Relaxed structures from a DFT study of an interstitial N2 molecule in amorphous In-Ga oxide (In:Ga = 2:1)

They can include metastable forms and reference structures, such as a clean host or a free molecule. Learned potentials proposed many of the starting structures, and made any amorphous part.

A periodic cell (Ga24In48N2O108), relaxed in r2SCAN:
182
Lattice="13.2815 0 0 0 13.2815 0 0 0 13.2815" pbc="T T T"
O 3.299 0.609 0.135
O 9.994 8.381 0.073
Ga 7.011 12.095 0.141
O 5.41 3.933 0.222
O 8.282 4.908 0.177
In 0.232 11.276 0.249
Ga 1.704 1.579 0.332
In 8.611 1.571 0.318
In 9.945 6.23 0.287
In 3.618 11.961 0.366
In 4.891 1.88 0.516
O 8.703 12.781 0.462
Ga 12.699 4.274 0.642
In 3.226 4.892 0.58
O 6.962 7.65 0.591
In 3.277 8.639 0.634
O 0.108 2.571 0.727
O 4.364 6.689 0.705
O 0.675 13.251 0.691
In 12.058 0.946 0.756
O 2.193 10.604 0.916
O 2.866 2.9 1.222
O 5.471 12.077 1.177
Ga 6.934 4.325 1.276
O 12.242 6.937 1.311
O 10.41 1.985 1.385
In 8.47 8.758 1.543
O 7.525 2.626 1.739
O 7.652 10.71 1.684
O 11.519 12.388 1.663
In 11.779 8.871 1.862
O 4.753 9.23 1.91
In 9.479 11.82 2.206
O 11.996 4.412 2.342
O 9.651 6.886 2.277
In 5.599 7.335 2.379
O 2.063 8.145 2.361
O 13.155 10.478 2.436
O 2.537 5.156 2.505
O 5.043 1.462 2.566
O 10.057 9.748 2.646
O 6.63 5.464 2.676
In 5.777 10.784 2.803
In 1.906 10.164 3.006
O 8.78 0.218 3.247
In 6.986 1.203 3.202
In 10.744 2.944 3.165
Ga 2.712 3.323 3.157
Ga 12.328 11.952 3.328
O 2.313 1.368 3.442
In 11.453 6.091 3.389
Ga 2.582 6.735 3.425
O 7.251 8.228 3.386
O 3.576 11.428 3.572
In 3.965 0.168 3.775
In 8.281 6.312 3.753
O 9.663 4.688 3.942
O 4.336 6.939 4.023
O 11.949 8.04 3.961
O 6.158 12.635 3.999
O 12.286 1.732 4.066
O 10.686 11.719 4.194
O 1.229 3.448 4.306
O 4.202 3.755 4.283
O 0.407 12.582 4.379
Ga 0.813 1.482 4.476
O 1.392 6.55 4.817
In 10.566 9.546 4.848
O 5.776 10.103 4.808
O 6.953 2.458 4.859
O 1.832 9.789 5.04
In 9.633 0.079 5.089
O 9.981 2.232 5.065
Ga 7.324 8.932 5.156
Ga 5.172 2.577 5.317
O 12.279 5.294 5.306
In 5.081 5.476 5.302
O 9.064 7.832 5.257
Ga 0.819 4.851 5.372
In 8.524 3.705 5.502
O 7.235 5.484 5.506
In 0.284 8.235 5.532
O 12.599 10.098 5.547
O 8.192 10.608 5.461
Ga 6.664 11.786 5.553
O 4.472 0.948 5.659
In 3.735 10.66 5.669
Ga 0.639 11.335 5.816
Ga 11.824 1.909 5.912
O 0.436 1.522 6.334
O 11.13 0.299 6.465
O 2.256 12.039 6.499
O 8.115 12.876 6.545
O 5.148 3.689 6.803
O 6.776 8.138 6.758
Ga 11.492 5.763 6.904
O 3.788 5.973 6.87
O 4.087 9.109 6.932
O 10.317 10.055 6.907
O 5.316 11.738 6.86
O 9.773 5.079 6.965
O 11.95 7.61 6.963
O 1.294 4.405 7.101
In 8.319 6.714 7.053
Ga 8.878 11.124 7.243
O 11.673 3.199 7.28
Ga 3.171 7.616 7.398
O 1.374 7.951 7.405
O 8.368 2.86 7.515
In 1.405 0.267 7.739
In 4.754 0.312 7.693
O 13.159 11.908 7.819
In 3.251 4.086 7.861
Ga 10.958 8.821 8.034
O 3.082 1.584 8.067
Ga 10.015 3.441 8.15
In 5.809 9.51 8.064
In 8.353 0.759 8.384
In 6.532 3.613 8.45
O 7.612 10.517 8.412
In 11.497 13.167 8.409
O 6.301 1.473 8.502
In 0.076 3.385 8.532
O 9.657 7.597 8.507
O 7.299 5.645 8.613
O 12.26 5.555 8.617
O 9.709 12.135 8.681
In 0.081 7.342 8.903
O 10.25 1.594 9.02
O 3.959 7.576 9.11
O 13.107 1.068 9.256
O 12.288 9.227 9.328
O 4.723 4.482 9.388
O 1.988 3.415 9.518
In 5.606 6.459 9.471
O 4.947 10.522 9.617
In 0.453 10.867 9.551
O 1.948 12.688 9.709
O 9.932 4.112 9.868
O 2.234 9.977 9.902
O 4.489 13.221 9.869
O 6.567 8.357 9.997
Ga 3.448 11.557 10.124
In 2.974 1.505 10.23
O 1.436 6.537 10.219
In 8.514 7.824 10.212
In 8.27 11.281 10.233
O 7.799 13.267 10.249
O 6.759 3.289 10.61
O 12.68 3.762 10.566
In 11.331 5.478 10.648
O 9.524 9.62 10.593
In 2.794 8.127 10.691
In 6.152 1.093 10.776
In 10.929 2.398 10.902
Ga 0.211 0.401 11.042
In 1.423 4.611 11.118
O 12.198 7.282 11.24
Ga 5.033 4.093 11.332
O 9.365 6.31 11.341
Ga 5.472 9.995 11.301
In 8.293 4.411 11.418
O 13.271 11.833 11.392
O 4.484 2.281 11.469
O 6.1 5.792 11.454
O 1.472 1.595 11.682
In 11.136 9.038 11.702
N 10.245 12.369 11.657
O 3.376 4.891 11.817
O 11.923 0.944 11.92
O 9.164 2.531 11.917
O 6.97 10.902 11.932
O 3.98 11.09 11.866
O 4.646 8.464 11.997
N 10.697 11.535 12.204
O 1.906 8.133 12.528
Ga 5.714 7.069 12.701
O 11.321 4.838 12.77
O 6.524 0.747 12.864
In 0.173 7.21 12.957
O 0.89 5.186 13.117
O 12.598 9.441 13.149

A periodic cell (Ga24In48N2O108), relaxed in HSE06:
182
Lattice="13.2815 0 0 0 13.2815 0 0 0 13.2815" pbc="T T T"
O 8.258 4.879 0.146
O 9.915 8.326 0.055
Ga 7.007 12.128 0.124
O 3.294 0.618 0.186
O 5.392 3.912 0.233
In 0.26 11.287 0.23
Ga 1.697 1.587 0.331
In 8.645 1.586 0.335
In 9.883 6.213 0.274
In 3.619 11.975 0.366
In 4.9 1.866 0.517
O 8.687 12.807 0.488
Ga 12.695 4.286 0.636
In 3.252 4.876 0.584
O 6.959 7.648 0.587
O 0.099 2.58 0.713
O 4.356 6.695 0.694
In 3.269 8.631 0.659
O 0.657 13.258 0.678
In 12.053 0.959 0.763
O 2.204 10.622 0.921
O 2.853 2.905 1.238
O 5.473 12.036 1.154
Ga 6.925 4.307 1.266
O 12.316 7.005 1.333
O 10.423 2.005 1.421
In 8.47 8.759 1.553
O 7.503 2.601 1.717
O 7.67 10.705 1.705
O 11.498 12.447 1.723
In 11.83 8.905 1.891
O 4.768 9.222 1.9
In 9.477 11.82 2.215
O 12.009 4.44 2.34
O 9.666 6.856 2.271
In 5.611 7.329 2.366
O 2.094 8.175 2.392
O 13.176 10.511 2.437
O 2.555 5.167 2.496
O 5.057 1.428 2.555
O 6.658 5.47 2.645
O 10.083 9.746 2.624
In 5.783 10.777 2.796
In 1.919 10.189 3.013
In 6.992 1.192 3.205
In 10.781 2.971 3.187
Ga 2.729 3.337 3.161
O 8.768 0.194 3.272
Ga 12.322 11.966 3.343
In 11.467 6.116 3.371
Ga 2.597 6.739 3.426
O 7.259 8.213 3.379
O 2.331 1.384 3.485
O 3.571 11.439 3.594
In 8.292 6.304 3.746
In 3.972 0.17 3.783
O 9.669 4.684 3.951
O 4.357 6.916 4.008
O 11.955 8.05 3.971
O 6.155 12.624 3.989
O 12.319 1.787 4.099
O 10.684 11.699 4.214
O 1.268 3.475 4.333
O 4.233 3.763 4.268
O 0.394 12.58 4.398
Ga 0.839 1.536 4.513
O 6.96 2.464 4.84
O 1.399 6.562 4.81
In 10.581 9.539 4.847
O 5.766 10.096 4.794
O 1.843 9.793 5.039
In 9.642 0.077 5.094
O 9.991 2.229 5.06
Ga 7.321 8.927 5.147
O 9.06 7.825 5.243
Ga 5.185 2.583 5.308
O 12.287 5.304 5.302
In 5.089 5.475 5.305
Ga 0.825 4.874 5.386
In 8.531 3.695 5.493
O 7.236 5.472 5.485
In 0.299 8.235 5.539
O 8.166 10.604 5.469
Ga 6.652 11.78 5.544
O 12.615 10.082 5.58
O 4.488 0.959 5.652
In 3.741 10.65 5.692
Ga 0.653 11.325 5.802
Ga 11.831 1.912 5.928
O 0.445 1.524 6.36
O 11.133 0.307 6.465
O 2.243 12.016 6.524
O 8.121 12.875 6.533
O 6.783 8.135 6.745
O 5.137 3.675 6.804
O 5.3 11.762 6.838
Ga 11.492 5.759 6.901
O 3.805 5.968 6.869
O 11.961 7.596 6.947
O 10.299 10.033 6.891
O 9.775 5.078 6.966
In 8.31 6.704 7.036
O 4.101 9.109 6.97
O 1.298 4.413 7.111
Ga 8.868 11.114 7.23
O 11.678 3.202 7.294
Ga 3.189 7.606 7.416
O 1.391 7.916 7.396
O 8.369 2.857 7.503
In 1.394 0.249 7.75
In 4.754 0.328 7.681
In 3.25 4.083 7.86
O 13.142 11.914 7.86
Ga 10.975 8.808 8.006
O 3.072 1.571 8.072
Ga 10.01 3.441 8.143
In 5.833 9.473 8.093
In 8.356 0.746 8.371
In 6.527 3.597 8.438
O 7.598 10.531 8.409
In 11.486 13.16 8.404
O 6.315 1.461 8.496
In 0.077 3.393 8.537
O 9.648 7.606 8.475
O 7.265 5.617 8.562
O 12.254 5.573 8.625
O 9.699 12.129 8.65
In 0.092 7.338 8.883
O 10.24 1.584 9.006
O 3.916 7.508 9.146
O 13.083 1.063 9.274
O 12.316 9.203 9.28
O 4.718 4.457 9.381
O 1.978 3.424 9.516
In 5.6 6.43 9.465
O 4.937 10.492 9.627
In 0.44 10.861 9.561
O 1.959 12.691 9.695
O 4.5 13.216 9.841
O 9.951 4.094 9.868
O 6.584 8.294 9.922
O 2.221 9.982 9.904
Ga 3.445 11.56 10.092
In 2.976 1.494 10.22
In 8.525 7.812 10.18
In 8.268 11.279 10.216
O 7.823 13.267 10.248
O 1.38 6.578 10.286
O 6.762 3.289 10.6
O 12.675 3.772 10.564
O 9.507 9.613 10.605
In 11.328 5.478 10.657
In 2.782 8.152 10.707
In 6.158 1.078 10.76
In 10.935 2.376 10.871
Ga 0.199 0.407 11.051
In 1.419 4.624 11.111
Ga 5.02 4.079 11.317
O 9.335 6.282 11.303
O 12.14 7.298 11.273
Ga 5.433 10.059 11.34
O 4.494 2.26 11.444
In 8.308 4.373 11.4
O -0.001 11.84 11.387
O 6.045 5.794 11.453
N 10.442 12.261 11.501
O 1.491 1.565 11.68
O 3.356 4.841 11.831
In 11.071 9.018 11.756
O 11.922 0.963 11.937
O 9.197 2.522 11.929
O 6.963 10.929 11.919
O 3.956 11.144 11.852
O 4.65 8.497 11.999
N 10.499 11.611 12.373
O 1.887 8.177 12.548
Ga 5.706 7.087 12.694
O 6.507 0.735 12.843
O 11.313 4.883 12.787
In 0.166 7.203 12.926
O 0.87 5.194 13.095
O 12.517 9.523 13.155
